Relaxed structures: Pm-3m HfIr3(100) on Fm-3m CaS(100)

1 cell of HfIr3(100) on 1 of CaS(100), with [001] along [011]; the film is strained by +2.4% and +2.4% in the plane and −1.8% along its normal. The learned potential PET-MAD placed the film on the substrate, for up to three pairs of terminations. DFT then relaxed up to 6 Å on each side of the interface, with the rest of the substrate held and the rest of the film rigid, and the same atoms of each slab alone.

The interface (7 Ca, 3 Hf, 9 Ir and 7 S atoms), relaxed in r2SCAN+rVV10:
26
Lattice="4.0193 0 0 0 4.0193 0 0 0 43.2" pbc="T T F"
S 2.013 2.008 6.958
Ca 0.003 4.017 7.04
Ca 2.012 2.009 9.798
S 0.001 4.019 9.833
Ca 0 0 12.656
S 2.01 2.01 12.656
S 0 0 15.498
Ca 2.01 2.01 15.498
Ca 0 0 18.34
S 2.01 2.01 18.34
S 0.005 0.002 21.182
Ca 2.014 2.012 21.16
S 2.019 2.014 23.988
Ca 0.01 0.004 24.07
Hf 2.022 2.015 26.565
Ir 0.012 0.005 26.946
Ir 2.022 0.005 28.596
Ir 0.012 2.015 28.596
Ir 0.012 0.005 30.602
Hf 2.022 2.015 30.557
Ir 2.022 0.006 32.465
Ir 0.012 2.014 32.464
Ir 0.011 0.005 34.431
Hf 2.024 2.019 34.381
Ir 2.021 0.008 36.208
Ir 0.017 2.011 36.208

The strained slab of Pm-3m HfIr3(100) alone (3 Hf and 9 Ir atoms), relaxed in r2SCAN+rVV10:
12
Lattice="4.0193 0 0 0 4.0193 0 0 0 23.04" pbc="T T F"
Hf 2.015 2.017 6.841
Ir 0.007 0.006 6.855
Ir 2.016 0.006 8.656
Ir 0.006 2.016 8.656
Ir 0.006 0.006 10.63
Hf 2.016 2.016 10.627
Ir 2.016 0.007 12.521
Ir 0.006 2.015 12.52
Hf 2.018 2.02 14.437
Ir 0.006 0.006 14.488
Ir 2.016 0.009 16.264
Ir 0.011 2.012 16.264

The interface (7 Ca, 3 Hf, 9 Ir and 7 S atoms), relaxed in r2SCAN+rVV10:
26
Lattice="4.0193 0 0 0 4.0193 0 0 0 43.2" pbc="T T F"
S 2.013 2.008 7.169
Ca 0.003 4.017 7.25
Ca 2.012 2.009 10.009
S 0.001 4.019 10.044
Ca 0 0 12.867
S 2.01 2.01 12.867
S 0 0 15.709
Ca 2.01 2.01 15.709
Ca 0 0 18.551
S 2.01 2.01 18.551
Ca 2.092 1.924 21.401
S 0.077 3.94 21.364
Ca 0.19 3.822 24.122
S 2.191 1.822 24.55
Ir 0.246 1.763 26.234
Ir 2.248 3.764 26.234
Ir 2.26 1.751 28.062
Hf 0.246 3.765 28.115
Ir 0.25 1.752 30.035
Ir 2.259 3.761 30.035
Ir 2.262 1.75 31.949
Hf 0.248 3.761 31.902
Ir 0.257 1.747 33.894
Ir 2.264 3.759 33.893
Ir 2.267 1.745 35.754
Hf 0.252 3.76 35.753

The strained slab of Pm-3m HfIr3(100) alone (3 Hf and 9 Ir atoms), relaxed in r2SCAN+rVV10:
12
Lattice="4.0193 0 0 0 4.0193 0 0 0 23.04" pbc="T T F"
Ir 0.725 1.272 6.769
Ir 2.739 3.269 6.769
Ir 2.736 1.266 8.558
Hf 0.727 3.278 8.611
Ir 0.727 1.266 10.544
Ir 2.736 3.276 10.544
Hf 0.724 3.277 12.414
Ir 2.737 1.265 12.461
Ir 0.733 1.263 14.406
Ir 2.74 3.274 14.405
Ir 2.743 1.26 16.266
Hf 0.728 3.275 16.265
